Relaxed structures from a DFT study of the aqueous equilibrium [TaO(OH)4(H2O)]⁻ + C6H6O2 ⇌ [TaO(C6H4O2)(OH)2(H2O)]⁻ + 2 H2O; ligand, in any protonation state: catecholate

They can include metastable forms and fragments. Learned potentials proposed many of the starting structures.

A dissolved species (4 H, 5 O and 1 Ta atoms, charge -1, singlet), relaxed in B3LYP-D4 in a continuum of water:
10
pbc="F F F"
Ta 0.374 0.18 -0.232
O 1.561 -1.414 -0.296
O 0.752 0.193 1.747
O 1.384 1.382 -1.078
O -1.217 1.323 0.163
O -0.793 -0.824 -1.535
H 1.29 -2.257 0.097
H 0.258 0.847 2.262
H -1.98 0.962 0.637
H -1.628 -0.392 -1.764

A dissolved species (6 H, 6 O and 1 Ta atoms, charge -1, singlet), relaxed in B3LYP-D4 in a continuum of water:
13
pbc="F F F"
Ta -0.014 -0.126 0.145
O 0.249 -0.263 -1.846
O -1.988 -0.282 -0.132
O 0.065 -2.117 0.325
O 1.968 0.019 0.369
O -0.276 0.063 2.113
O -0.09 1.885 -0.027
H 2.553 -0.027 -0.4
H -0.367 0.935 2.521
H 0.292 0.541 -2.381
H -0.955 2.298 -0.158
H -2.355 -0.385 -1.021
H 0.918 -2.542 0.493

A dissolved species with 12 outer waters (30 H, 18 O and 1 Ta atoms, charge -1, singlet), relaxed in B3LYP-D4 in a continuum of water:
49
pbc="F F F"
Ta -1.387 -0.467 -0.055
O -2.587 0.982 -0.636
O -0.591 0.804 1.339
O -2.331 -1.54 -1.473
O 0.031 0.26 -1.342
O -2.386 -1.253 1.398
O -0.047 -1.989 0.179
H 0.802 -1.922 -0.308
H -2.15 -1.489 2.33
H -3.005 0.97 -1.516
H -2.101 -2.487 -1.528
H 0.876 -0.227 -1.436
H -0.2 1.62 0.975
O 1.736 -0.084 2.621
H 1.544 -1.037 2.748
H 0.922 0.246 2.172
O -0.68 4.045 -2.455
H -0.157 4.628 -3.025
H -0.734 3.188 -2.946
O -1.333 0.986 3.933
H -1.065 0.984 2.975
H -0.581 1.377 4.402
O 3.66 0.106 0.662
H 3.623 1.046 0.364
H 2.996 0.046 1.395
O 0.711 -2.681 2.654
H 0.416 -2.521 1.714
H 1.131 -3.553 2.666
O 2.306 -1.32 -1.164
H 2.882 -1.727 -1.827
H 2.895 -0.818 -0.533
O -1.567 -1.775 3.956
H -1.403 -0.813 4.094
H -0.712 -2.144 3.639
O -0.811 1.511 -3.552
H -0.446 1.006 -2.77
H -0.202 1.335 -4.284
O 3.451 2.717 -0.259
H 3.702 3.369 0.413
H 2.463 2.796 -0.338
O -3.275 0.151 -3.412
H -2.977 -0.587 -2.828
H -2.444 0.631 -3.616
O 0.75 2.714 -0.45
H 0.549 1.82 -0.833
H 0.297 3.329 -1.07
O -1.23 -4.192 -0.921
H -0.712 -3.478 -0.47
H -0.624 -4.561 -1.58

A dissolved species with 12 outer waters (30 H, 18 O and 1 Ta atoms, charge -1, singlet), relaxed in B3LYP-D4 in a continuum of water:
49
pbc="F F F"
Ta -0.258 -0.336 0.485
O -1.326 0.713 -0.877
O 0.532 1.45 0.943
O -0.891 -1.977 -0.406
O 1.469 -0.634 -0.561
O -1.808 -0.181 1.727
O 0.577 -1.289 2.047
H 1.407 -1.775 1.889
H -1.783 -0.587 2.616
H -2.198 0.351 -1.161
H -0.893 -2.123 -1.384
H 2.127 0.084 -0.47
H 0.035 2.259 0.709
O -0.151 1.729 -3.122
H -0.609 1.388 -2.311
H -0.861 1.877 -3.765
O -3.506 -2.707 -0.21
H -3.82 -2.648 0.705
H -2.541 -2.486 -0.163
O 4.443 -0.211 1.92
H 4.05 -1.041 1.559
H 5.389 -0.27 1.718
O -4.103 1.123 1.13
H -3.274 0.652 1.41
H -4.796 0.785 1.717
O -1.109 -1.626 4.099
H -0.846 -1.05 4.832
H -0.356 -1.582 3.453
O -0.901 -2.351 -3.122
H -1.674 -1.892 -3.484
H -0.135 -1.745 -3.303
O -1.415 3.308 -0.083
H -1.069 3.847 -0.81
H -1.508 2.399 -0.465
O 1.239 -0.681 -3.296
H 1.385 -0.732 -2.319
H 0.796 0.192 -3.399
O -3.939 -0.162 -1.336
H -3.876 -1.091 -1.018
H -4.149 0.341 -0.515
O 3.142 1.611 0.265
H 3.624 1.021 0.892
H 2.217 1.674 0.616
O 3.008 -2.318 0.889
H 3.277 -3.165 0.506
H 2.488 -1.843 0.19
O 4.321 4.079 0.088
H 4.371 4.427 0.99
H 3.894 3.192 0.185

A dissolved species with 12 outer waters (6 C, 30 H and 14 O atoms, singlet), relaxed in B3LYP-D4 in a continuum of water:
50
pbc="F F F"
O -1.092 0.337 0.115
C -1.403 1.647 -0.13
C -2.707 2.081 0.118
C -3.063 3.417 -0.096
C -2.107 4.324 -0.562
C -0.798 3.897 -0.806
C -0.433 2.564 -0.588
O 0.831 2.098 -0.789
H -3.437 1.354 0.478
H -4.087 3.742 0.101
H -2.374 5.369 -0.736
H -0.04 4.597 -1.165
H 1.463 2.811 -1.094
H -0.243 0.026 -0.31
O 2.743 3.816 -1.439
H 3.462 3.425 -0.878
H 3.05 3.724 -2.354
O -0.049 -1.866 -3.252
H 0.433 -1.432 -2.506
H 0.638 -2.298 -3.782
O 1.054 -0.768 -1.015
H 1.456 -1.48 -0.45
H 1.693 -0.039 -1.05
O 4.488 2.651 0.326
H 5.063 1.973 -0.059
H 3.786 2.15 0.818
O -2.946 -1.785 -0.087
H -2.358 -1 -0.071
H -2.529 -2.396 -0.737
O -1.584 -3.543 -1.767
H -2.063 -4.172 -2.327
H -1.029 -2.995 -2.381
O 2.334 1.548 1.541
H 1.713 1.62 0.788
H 2.207 0.639 1.912
O -0.284 -4.311 0.578
H -0.72 -4.115 -0.283
H -0.898 -3.928 1.245
O 1.861 -0.914 2.663
H 0.885 -0.81 2.777
H 1.949 -1.61 1.975
O 1.915 -2.772 0.577
H 1.131 -3.391 0.591
H 2.682 -3.309 0.329
O -0.863 -0.509 2.802
H -0.975 -0.135 1.902
H -1.308 -1.383 2.744
O -2.102 -2.941 2.21
H -2.811 -3.358 2.722
H -2.537 -2.547 1.406

A dissolved species (6 C, 6 H, 5 O and 1 Ta atoms, charge -1, singlet), relaxed in B3LYP-D4 in a continuum of water:
18
pbc="F F F"
Ta -2.289 -0.834 -0.39
O -1.053 -0.1 1.085
C 0.249 0.101 0.788
C 1.222 0.552 1.678
C 2.542 0.714 1.22
C 2.874 0.43 -0.108
C 1.893 -0.023 -1.009
C 0.584 -0.186 -0.557
O -0.456 -0.61 -1.306
H 0.952 0.771 2.714
H 3.311 1.067 1.912
H 3.902 0.56 -0.454
H 2.141 -0.248 -2.049
O -3.054 -0.637 -2.192
O -3.767 -0.024 0.622
O -2.462 -2.569 -0.055
H -2.826 0.118 -2.754
H -3.764 0.917 0.854

A dissolved species (6 C, 10 H, 7 O and 1 Ta atoms, charge -1, singlet), relaxed in B3LYP-D4 in a continuum of water:
24
pbc="F F F"
Ta 1.696 -1.293 -0.592
O -1.905 -0.348 -1.163
C -1.69 0.564 -0.175
C -2.592 1.626 -0.035
C -2.429 2.579 0.975
C -1.35 2.477 1.859
C -0.446 1.418 1.731
C -0.603 0.446 0.729
O 0.249 -0.588 0.636
H -3.426 1.693 -0.739
H -3.143 3.401 1.065
H -1.208 3.22 2.649
H 0.399 1.316 2.416
O 0.204 -1.781 -1.916
O 3.23 -0.925 0.613
O 2.978 -1.933 -1.959
O 1.71 0.551 -1.299
O 1.412 -3.034 0.314
H -1.103 -0.912 -1.363
H -0.018 -2.717 -2.02
H 3.574 -1.604 1.212
H 2.652 -2.186 -2.835
H 1.155 1.277 -0.98
H 0.654 -3.244 0.877

A dissolved species (6 C, 8 H, 6 O and 1 Ta atoms, charge -1, singlet), relaxed in B3LYP-D4 in a continuum of water:
21
pbc="F F F"
Ta 1.413 -1.348 0.523
O 0.864 -0.156 -1.053
C -0.225 0.627 -0.918
C -0.723 1.5 -1.885
C -1.879 2.246 -1.598
C -2.521 2.116 -0.362
C -2.021 1.239 0.616
C -0.872 0.499 0.335
O -0.273 -0.367 1.176
H -0.213 1.593 -2.848
H -2.276 2.933 -2.35
H -3.42 2.7 -0.15
H -2.514 1.131 1.585
O 1.622 -2.108 2.341
O 0.291 -2.947 0.083
O 2.77 -2.202 -0.621
O 2.719 0.049 1.065
H 2.532 -2.889 -1.26
H -0.598 -3.003 0.464
H 1.987 -1.566 3.055
H 3.338 -0.045 1.803

A dissolved species (6 C, 10 H, 7 O and 1 Ta atoms, charge -1, singlet), relaxed in B3LYP-D4 in a continuum of water:
24
pbc="F F F"
Ta -1.696 -1.706 -0.371
O -0.1 -1.127 0.702
C 0.751 -0.109 0.912
C 0.763 0.566 2.143
C 1.659 1.612 2.387
C 2.56 1.998 1.391
C 2.559 1.337 0.158
C 1.665 0.29 -0.097
O 1.709 -0.323 -1.31
H 0.052 0.246 2.909
H 1.649 2.121 3.354
H 3.267 2.813 1.567
H 3.255 1.627 -0.633
O -2.92 -0.675 0.829
O -1.948 -3.335 0.307
O -0.24 -2.012 -1.798
O -3.032 -1.806 -1.845
O -1.426 0.61 -1.221
H -2.938 0.291 0.776
H -0.534 -2.055 -2.719
H 0.963 -0.983 -1.451
H -3.103 -1.074 -2.474
H -2.205 1.001 -1.647
H -0.709 0.692 -1.87

A dissolved species (6 C, 10 H, 7 O and 1 Ta atoms, charge -1, singlet), relaxed in B3LYP-D4 in a continuum of water:
24
pbc="F F F"
Ta -1.826 -1.492 -0.397
O -0.27 -0.902 0.725
C 0.716 -0.02 0.946
C 0.918 0.502 2.234
C 1.939 1.422 2.491
C 2.78 1.834 1.452
C 2.595 1.319 0.165
C 1.578 0.396 -0.101
O 1.426 -0.055 -1.38
H 0.249 0.17 3.032
H 2.074 1.815 3.503
H 3.581 2.553 1.638
H 3.243 1.627 -0.66
O -3.076 -0.341 0.661
O -2.21 -3.05 0.371
O -0.289 -1.998 -1.688
O -3.027 -1.552 -1.993
O -1.438 0.737 -1.424
H -3.063 0.614 0.503
H -0.547 -2.13 -2.611
H 0.806 -0.847 -1.457
H -3.616 -2.316 -2.06
H -0.528 0.804 -1.767
H -2.014 0.91 -2.186

A dissolved species (6 C, 8 H, 6 O and 1 Ta atoms, charge -1, singlet), relaxed in B3LYP-D4 in a continuum of water:
21
pbc="F F F"
Ta -0.217 1.399 -1.785
O -0.411 -0.609 -1.3
C -0.561 -0.927 0
C -0.656 -2.225 0.506
C -0.812 -2.413 1.891
C -0.868 -1.315 2.754
C -0.771 -0.006 2.25
C -0.618 0.186 0.877
O -0.513 1.384 0.268
H -0.609 -3.076 -0.178
H -0.887 -3.428 2.291
H -0.988 -1.47 3.83
H -0.814 0.86 2.916
O 2.096 0.931 -0.993
O 0.631 0.845 -3.482
O -1.842 1.788 -2.403
O 0.474 3.242 -1.588
H 2.398 0.034 -1.207
H 2.165 0.992 -0.027
H 1.495 0.409 -3.498
H 1.308 3.398 -1.121

A dissolved species (6 C, 10 H, 7 O and 1 Ta atoms, charge -1, singlet), relaxed in B3LYP-D4 in a continuum of water:
24
pbc="F F F"
Ta -0.386 1.476 -1.463
O -1.281 -0.075 1.936
C -0.265 -0.94 1.682
C -0.129 -2.07 2.498
C 0.904 -2.988 2.289
C 1.821 -2.784 1.252
C 1.697 -1.658 0.433
C 0.666 -0.727 0.634
O 0.573 0.358 -0.154
H -0.854 -2.216 3.303
H 0.989 -3.863 2.939
H 2.631 -3.496 1.079
H 2.402 -1.474 -0.381
O 0.419 3.275 -1.047
O -1.63 1.788 0.12
O 1.083 1.428 -2.804
O -1.775 2.298 -2.64
O -1.15 -0.226 -2.167
H -2.453 2.279 -0.009
H -1.382 0.639 1.24
H 1.727 2.149 -2.855
H -0.021 3.781 -0.35
H -1.808 3.266 -2.631
H -1.777 -0.219 -2.904

A dissolved species (6 C, 8 H, 6 O and 1 Ta atoms, charge -1, singlet), relaxed in B3LYP-D4 in a continuum of water:
21
pbc="F F F"
Ta 1.503 0.586 -1.94
O 0.113 -2.201 0.232
C -0.703 -1.227 0.718
C -1.38 -1.457 1.922
C -2.243 -0.494 2.455
C -2.438 0.716 1.782
C -1.77 0.954 0.577
C -0.904 -0.005 0.03
O -0.288 0.225 -1.148
H -1.215 -2.407 2.436
H -2.761 -0.694 3.397
H -3.109 1.476 2.19
H -1.912 1.889 0.03
O 1.546 2.387 -1.121
O 1.726 -1.423 -1.725
O 1.131 0.921 -3.647
O 3.504 0.526 -1.817
H 0.686 -1.891 -0.526
H 2.627 -1.777 -1.694
H 1.926 2.521 -0.24
H 3.959 1.375 -1.912

A dissolved species (6 C, 8 H, 6 O and 1 Ta atoms, charge -1, singlet), relaxed in B3LYP-D4 in a continuum of water:
21
pbc="F F F"
Ta -0.1 1.369 -1.757
O -0.335 -0.626 -1.247
C -0.587 -0.921 0.044
C -0.743 -2.208 0.56
C -1.004 -2.37 1.933
C -1.106 -1.257 2.772
C -0.948 0.042 2.257
C -0.689 0.209 0.895
O -0.517 1.392 0.275
H -0.661 -3.071 -0.105
H -1.126 -3.376 2.342
H -1.308 -1.391 3.838
H -1.025 0.92 2.904
O 2.145 0.849 -0.829
O 0.788 0.763 -3.421
O -1.684 1.786 -2.459
O 0.644 3.189 -1.558
H 2.9 1.159 -1.355
H 2.292 -0.103 -0.713
H 1.638 0.302 -3.365
H 1.428 3.342 -1.012

A dissolved species (6 C, 10 H, 7 O and 1 Ta atoms, charge -1, singlet), relaxed in B3LYP-D4 in a continuum of water:
24
pbc="F F F"
Ta -0.914 0.772 -1.838
O -0.662 1.212 1.864
C 0.158 0.125 1.821
C 0.408 -0.57 3.011
C 1.262 -1.677 3.03
C 1.873 -2.104 1.847
C 1.632 -1.416 0.654
C 0.786 -0.295 0.619
O 0.585 0.382 -0.522
H -0.082 -0.224 3.925
H 1.443 -2.205 3.969
H 2.538 -2.972 1.848
H 2.105 -1.729 -0.28
O 0.252 2.239 -2.48
O -2.481 1.215 -2.972
O -1.815 -0.746 -0.963
O -0.206 -0.422 -3.268
O -1.734 2.04 -0.466
H -2.564 0.767 -3.826
H 1.113 2.468 -2.104
H -1.451 -1.302 -0.259
H 0.324 -0.062 -3.992
H -1.602 2.991 -0.583
H -0.968 1.514 0.965

A dissolved species (6 C, 8 H, 6 O and 1 Ta atoms, charge -1, singlet), relaxed in B3LYP-D4 in a continuum of water:
21
pbc="F F F"
Ta 0.249 1.849 -0.558
O 1.117 0.351 0.554
C 0.454 -0.813 0.7
C 0.908 -1.925 1.408
C 0.096 -3.071 1.466
C -1.148 -3.096 0.825
C -1.608 -1.977 0.111
C -0.805 -0.838 0.052
O -1.11 0.307 -0.589
H 1.88 -1.895 1.905
H 0.443 -3.948 2.018
H -1.77 -3.994 0.877
H -2.578 -1.986 -0.394
O 1.862 2.97 -0.252
O 1.093 1.239 -2.245
O -0.536 2.776 0.992
O -0.998 2.938 -1.663
H -1.02 2.765 -2.615
H -0.634 3.729 1.124
H 2.644 2.796 -0.794
H 1.461 1.822 -2.923

A dissolved species (6 C, 10 H, 7 O and 1 Ta atoms, charge -1, singlet), relaxed in B3LYP-D4 in a continuum of water:
24
pbc="F F F"
Ta -0.057 -1.788 -1.24
O 0.145 -0.781 0.478
C 0.299 0.482 0.918
C 1.538 0.92 1.409
C 1.7 2.219 1.903
C 0.612 3.098 1.905
C -0.625 2.679 1.406
C -0.796 1.383 0.905
O -2.021 1.018 0.44
H 2.371 0.212 1.405
H 2.673 2.538 2.284
H 0.724 4.115 2.29
H -1.483 3.356 1.394
O -1.974 -1.125 -1.105
O 1.673 -2.753 -1.299
O 0.791 -0.168 -2.044
O -0.522 -2.368 -3.065
O -0.624 -3.421 -0.198
H 1.198 0.515 -1.49
H -1.217 -1.947 -3.591
H -1.524 -3.396 0.157
H 1.75 -3.658 -0.965
H -2.632 -1.312 -1.788
H -1.998 0.182 -0.108

A dissolved species (6 C, 8 H, 6 O and 1 Ta atoms, charge -1, singlet), relaxed in B3LYP-D4 in a continuum of water:
21
pbc="F F F"
Ta 0.679 -1.794 -0.337
O 0.96 -0.151 0.865
C 0.115 0.892 0.745
C 0.178 2.079 1.474
C -0.782 3.076 1.231
C -1.783 2.884 0.272
C -1.849 1.689 -0.465
C -0.899 0.696 -0.224
O -0.835 -0.498 -0.845
H 0.963 2.218 2.221
H -0.742 4.01 1.797
H -2.523 3.668 0.092
H -2.626 1.528 -1.215
O -0.33 -2.801 1.023
O -0.058 -3.116 -1.63
O 2.319 -2.603 0.441
O 1.817 -1.102 -1.806
H 2.472 -1.623 -2.291
H 3.178 -2.304 0.111
H -0.405 -3.762 1.104
H 0.151 -2.985 -2.566

A dissolved species with 12 outer waters (6 C, 32 H, 18 O and 1 Ta atoms, charge -1, singlet), relaxed in B3LYP-D4 in a continuum of water:
57
pbc="F F F"
Ta -0.245 0.457 0.294
O -0.949 1.373 -1.427
C -1.897 2.326 -1.292
C -2.412 3.107 -2.325
C -3.4 4.061 -2.025
C -3.857 4.223 -0.713
C -3.336 3.438 0.33
C -2.353 2.493 0.037
O -1.752 1.685 0.931
H -2.046 2.971 -3.345
H -3.81 4.68 -2.827
H -4.626 4.967 -0.492
H -3.684 3.56 1.359
O 0.239 -0.036 2.159
O -1.437 -1.106 0.366
O 0.971 -0.52 -0.92
O 1.13 1.885 0.52
H 0.667 -1.117 -1.64
H -2.045 -1.359 1.106
H 0.933 0.497 2.596
H 1.759 1.895 1.268
O 0.188 -1.988 -3.188
H 0.979 -2.326 -3.634
H 0.031 -1.087 -3.575
O 3.557 -1.255 2.603
H 3.568 -1.38 1.626
H 2.757 -1.752 2.877
O 0.998 -2.538 2.883
H 1.153 -3.046 2.047
H 0.664 -1.653 2.586
O 1.531 -3.886 0.538
H 2.198 -3.246 0.208
H 0.733 -3.739 -0.028
O -0.772 -3.405 -0.922
H -0.492 -3.048 -1.788
H -1.053 -2.592 -0.429
O -1.363 -3.504 3.841
H -1.441 -4.429 3.564
H -0.472 -3.21 3.513
O 2.629 1.3 2.83
H 3.061 0.406 2.807
H 2.884 1.707 3.671
O 1.551 3.568 -1.55
H 1.372 3.013 -0.746
H 0.673 3.761 -1.913
O 2.425 1.153 -2.727
H 2.025 0.57 -2.047
H 2.195 2.056 -2.412
O 3.247 -1.729 -0.11
H 3.923 -1.649 -0.8
H 2.468 -1.204 -0.429
O -0.096 0.621 -3.923
H 0.848 0.845 -3.771
H -0.507 0.909 -3.072
O -3.032 -1.856 2.43
H -3.801 -2.366 2.135
H -2.48 -2.496 2.948

A dissolved species with 12 outer waters (6 C, 32 H, 18 O and 1 Ta atoms, charge -1, singlet), relaxed in B3LYP-D4 in a continuum of water:
57
pbc="F F F"
Ta 0.158 -0.087 -0.251
O -0.877 0.959 -1.704
C -1.794 1.873 -1.312
C -2.552 2.67 -2.168
C -3.473 3.576 -1.615
C -3.625 3.677 -0.228
C -2.86 2.876 0.636
C -1.945 1.976 0.09
O -1.147 1.15 0.795
H -2.424 2.583 -3.249
H -4.073 4.205 -2.278
H -4.344 4.385 0.192
H -2.969 2.949 1.721
O 0.914 -0.769 1.455
O -1.166 -1.558 -0.058
O 1.071 -1.005 -1.683
O 1.568 1.318 -0.075
H 0.708 -1.462 -2.484
H -1.634 -1.772 0.778
H 1.463 -0.12 1.949
H 1.775 1.623 0.83
O 0.475 0.699 4.778
H 0.711 -0.182 5.106
H -0.369 0.564 4.272
O -0.72 0.355 -4.366
H -0.51 -0.602 -4.323
H -0.796 0.614 -3.416
O -1.836 0.459 3.337
H -2.088 -0.475 3.169
H -1.59 0.786 2.437
O 3.342 -2.37 -0.908
H 2.484 -1.96 -1.176
H 3.128 -2.903 -0.128
O 2.185 1.396 2.714
H 1.677 1.187 3.534
H 3.102 1.058 2.831
O 0.309 -2.834 3.037
H 0.569 -2.583 3.936
H 0.585 -2.066 2.463
O 4.765 0.414 2.485
H 4.877 -0.481 2.842
H 4.594 0.284 1.515
O -2.246 -2.175 2.456
H -2.921 -2.852 2.614
H -1.386 -2.556 2.772
O 4.163 0.205 -0.174
H 3.271 0.62 -0.216
H 3.988 -0.736 -0.402
O 1.54 1.651 -5.222
H 1.306 2.069 -6.064
H 0.715 1.184 -4.936
O -0.083 -2.295 -3.76
H 0.399 -3.008 -4.205
H -0.798 -2.727 -3.22
O -1.996 -3.141 -2.066
H -1.705 -2.584 -1.292
H -1.913 -4.058 -1.765

A dissolved species with 12 outer waters (6 C, 32 H, 18 O and 1 Ta atoms, charge -1, singlet), relaxed in B3LYP-D4 in a continuum of water:
57
pbc="F F F"
Ta -0.461 0.755 -0.171
O -0.814 -1.263 0.327
C -1.209 -1.521 1.594
C -1.541 -2.783 2.086
C -1.893 -2.917 3.44
C -1.916 -1.799 4.282
C -1.594 -0.526 3.785
C -1.245 -0.391 2.441
O -0.908 0.774 1.845
H -1.51 -3.649 1.421
H -2.151 -3.903 3.834
H -2.19 -1.912 5.334
H -1.612 0.356 4.43
O 1.696 0.267 0.678
O 0.435 0.04 -1.813
O -2.059 1.098 -0.917
O 0.165 2.589 -0.037
H 2.425 0.731 0.199
H 1.889 -0.702 0.625
H 1.152 -0.601 -1.687
H 0.953 2.919 0.465
O 2.077 1.953 -3.008
H 1.455 1.315 -2.587
H 1.962 1.784 -3.971
O -0.602 -0.259 -4.32
H -0.189 -0.181 -3.426
H -1.56 -0.255 -4.102
O 1.19 1.394 -5.592
H 1.712 0.819 -6.171
H 0.472 0.815 -5.236
O 0.377 4.116 -2.357
H 1.016 3.472 -2.732
H 0.157 3.689 -1.501
O 1.042 2.067 3.38
H 0.346 1.626 2.84
H 1.504 1.34 3.823
O 1.536 -3.017 3.228
H 0.567 -3.019 3.327
H 1.826 -2.236 3.724
O 2.354 3.438 1.349
H 2.069 2.896 2.12
H 2.952 2.877 0.818
O -2.183 -2.659 -1.612
H -1.663 -2.183 -0.92
H -1.523 -3.159 -2.114
O -3.096 -0.393 -3.01
H -2.79 0.237 -2.316
H -2.857 -1.261 -2.615
O 3.572 1.778 -0.646
H 3.219 1.887 -1.558
H 4.473 1.437 -0.75
O 1.756 -2.454 0.489
H 1.717 -2.699 1.443
H 0.823 -2.274 0.253
O -4.167 -0.096 0.486
H -3.426 0.33 -0.004
H -3.725 -0.69 1.111

A dissolved species with 12 outer waters (6 C, 32 H, 18 O and 1 Ta atoms, charge -1, singlet), relaxed in B3LYP-D4 in a continuum of water:
57
pbc="F F F"
Ta -0.342 0.645 -0.408
O -1.259 -0.857 0.71
C -1.288 -0.711 2.049
C -1.775 -1.653 2.953
C -1.733 -1.364 4.329
C -1.211 -0.15 4.785
C -0.721 0.804 3.874
C -0.761 0.521 2.508
O -0.308 1.33 1.534
H -2.176 -2.601 2.586
H -2.111 -2.099 5.044
H -1.182 0.065 5.856
H -0.313 1.758 4.219
O 1.552 -0.606 0.383
O -0.206 -0.657 -1.88
O -1.824 1.532 -1.008
O 1.002 1.93 -0.897
H 2.342 -0.521 -0.21
H 1.34 -1.58 0.403
H -0.368 -1.624 -1.822
H 1.943 2.066 -0.611
O -0.889 -3.332 -1.586
H -0.963 -3.967 -2.314
H -1.814 -3.078 -1.328
O -3.697 -0.016 -2.269
H -3.372 -0.164 -3.169
H -3.01 0.56 -1.844
O 1.245 2.371 -4.272
H 1.212 2.476 -5.235
H 0.308 2.488 -3.972
O -1.352 2.736 -3.408
H -1.989 2.34 -4.021
H -1.538 2.304 -2.533
O -3.81 1.797 0.866
H -3.097 1.708 0.186
H -4.62 1.544 0.4
O 3.631 -0.284 -1.354
H 3.109 -0.244 -2.204
H 4.294 -0.981 -1.469
O -3.172 -2.234 -0.636
H -2.539 -1.758 -0.043
H -3.437 -1.532 -1.275
O 0.93 -3.229 0.474
H 1.681 -3.811 0.29
H 0.298 -3.377 -0.269
O 2.373 -0.236 2.997
H 1.554 -0.08 3.497
H 2.066 -0.378 2.069
O 3.594 2.239 -0.213
H 3.657 2.176 0.77
H 3.817 1.346 -0.554
O 1.977 -0.19 -3.47
H 1.175 -0.412 -2.935
H 1.788 0.723 -3.793
O 3.68 2.127 2.555
H 3.191 1.295 2.781
H 3.116 2.844 2.884
